Relaxed structures: Fm-3m Au(100) on Cmcm LaRh(111)

8 cells of Au(100) on 2 of LaRh(111), with [01-1] along [10-1]; the film is strained by +2.0% and −2.0% in the plane and −0.2% along its normal. The learned potential PET-MAD placed the film on the substrate, for up to three pairs of terminations. DFT then relaxed up to 6 Å on each side of the interface, with the rest of the substrate held and the rest of the film rigid, and the same atoms of each slab alone.

The interface (Au48La20Rh20), relaxed in r2SCAN+rVV10:
88
Lattice="5.7027 0 0 -2.7581 11.8605 0 0 0 38.4" pbc="T T F"
La 2.626 1.397 7.302
La 1.247 7.328 7.302
Rh 5.138 1.914 7.588
Rh 3.759 7.844 7.588
La 4.197 4.77 7.934
La 2.818 10.701 7.934
Rh 1.278 4.326 8.123
Rh -0.101 10.256 8.123
Rh 3.119 2.619 9.812
Rh 1.74 8.55 9.812
La 0.304 2.173 10.153
La -1.075 8.104 10.153
La 1.799 5.538 10.612
La 0.42 11.468 10.612
Rh -1.065 5.028 10.785
Rh -2.444 10.958 10.785
Rh 0.55 3.402 12.591
Rh -0.829 9.333 12.591
La 3.401 2.841 12.73
La 2.022 8.772 12.73
La 0.55 0.35 13.347
La -0.829 6.28 13.347
Rh 2.022 5.719 13.485
Rh 0.643 11.649 13.485
Rh 3.606 4.051 15.297
Rh 2.144 9.993 15.341
La 0.805 3.604 15.526
La -0.694 9.56 15.499
La 3.711 1.059 15.983
Rh -0.626 6.367 16.214
La 2.163 7.011 16.161
Rh 0.849 0.375 16.317
La 4.051 4.364 18.285
Rh 1.159 4.831 18.446
La 2.045 10.406 18.367
La 1.561 1.675 18.629
La -0.784 7.73 18.641
Rh -0.82 10.572 18.694
Rh 4.44 1.589 18.87
Rh 2.065 7.415 19.02
Au 0.251 3.243 20.806
Au 0.333 0.13 20.915
Au 3.202 0.115 20.882
Au 0.512 6.05 20.916
Au 0.594 9.126 20.926
Au 3.409 9.112 20.912
Au 3.124 3.089 20.962
Au 3.368 5.995 20.952
Au 4.666 1.644 22.946
Au 1.79 1.621 22.988
Au -0.982 4.617 23.018
Au 1.861 4.572 23.008
Au -0.893 7.567 22.953
Au 1.952 7.589 22.964
Au -0.906 10.544 22.977
Au 1.944 10.555 23.054
Au 0.426 0.164 25.041
Au 3.271 0.174 25.031
Au 0.428 3.119 25.032
Au 3.297 3.115 25.029
Au 0.495 6.099 25.023
Au 3.33 6.103 25.024
Au 0.509 9.048 25.032
Au 3.38 9.043 25.022
Au 1.871 1.643 27.069
Au 4.722 1.643 27.069
Au -0.958 4.608 27.069
Au 1.894 4.608 27.069
Au -0.934 7.573 27.069
Au 1.917 7.573 27.069
Au -0.911 10.538 27.069
Au 1.94 10.538 27.069
Au 0.43 0.153 29.133
Au 3.281 0.153 29.133
Au 0.453 3.118 29.133
Au 3.304 3.118 29.133
Au 0.476 6.083 29.133
Au 3.328 6.083 29.133
Au 0.5 9.048 29.133
Au 3.351 9.048 29.133
Au 1.869 1.637 31.169
Au 4.721 1.637 31.169
Au -0.959 4.602 31.169
Au 1.893 4.602 31.169
Au -0.935 7.567 31.169
Au 1.916 7.567 31.169
Au -0.912 10.532 31.169
Au 1.939 10.532 31.169

The strained slab of Fm-3m Au(100) alone (Au48), relaxed in r2SCAN+rVV10:
48
Lattice="5.7027 0 0 -2.7581 11.8605 0 0 0 24" pbc="T T F"
Au 0.501 0.158 6.915
Au 3.352 0.157 6.915
Au 0.523 3.125 6.916
Au 3.374 3.126 6.916
Au 0.546 6.09 6.915
Au 3.397 6.09 6.916
Au 0.571 9.054 6.915
Au 3.422 9.055 6.915
Au 1.935 1.641 8.931
Au 4.785 1.642 8.93
Au -0.894 4.607 8.932
Au 1.957 4.607 8.932
Au -0.87 7.572 8.932
Au 1.981 7.573 8.932
Au -0.847 10.536 8.933
Au 2.004 10.537 8.932
Au 0.493 0.161 10.978
Au 3.344 0.162 10.978
Au 0.517 3.125 10.978
Au 3.368 3.126 10.978
Au 0.539 6.091 10.979
Au 3.391 6.091 10.979
Au 0.564 9.057 10.979
Au 3.415 9.057 10.979
Au 1.928 1.645 13.028
Au 4.779 1.645 13.028
Au -0.9 4.61 13.028
Au 1.951 4.61 13.028
Au -0.877 7.575 13.028
Au 1.974 7.575 13.028
Au -0.854 10.54 13.028
Au 1.998 10.54 13.028
Au 0.487 0.155 15.091
Au 3.338 0.155 15.091
Au 0.51 3.12 15.091
Au 3.362 3.12 15.091
Au 0.534 6.085 15.091
Au 3.385 6.085 15.091
Au 0.557 9.05 15.091
Au 3.408 9.05 15.091
Au 1.927 1.639 17.128
Au 4.778 1.639 17.128
Au -0.902 4.604 17.128
Au 1.95 4.604 17.128
Au -0.878 7.569 17.128
Au 1.973 7.569 17.128
Au -0.855 10.534 17.128
Au 1.996 10.534 17.128
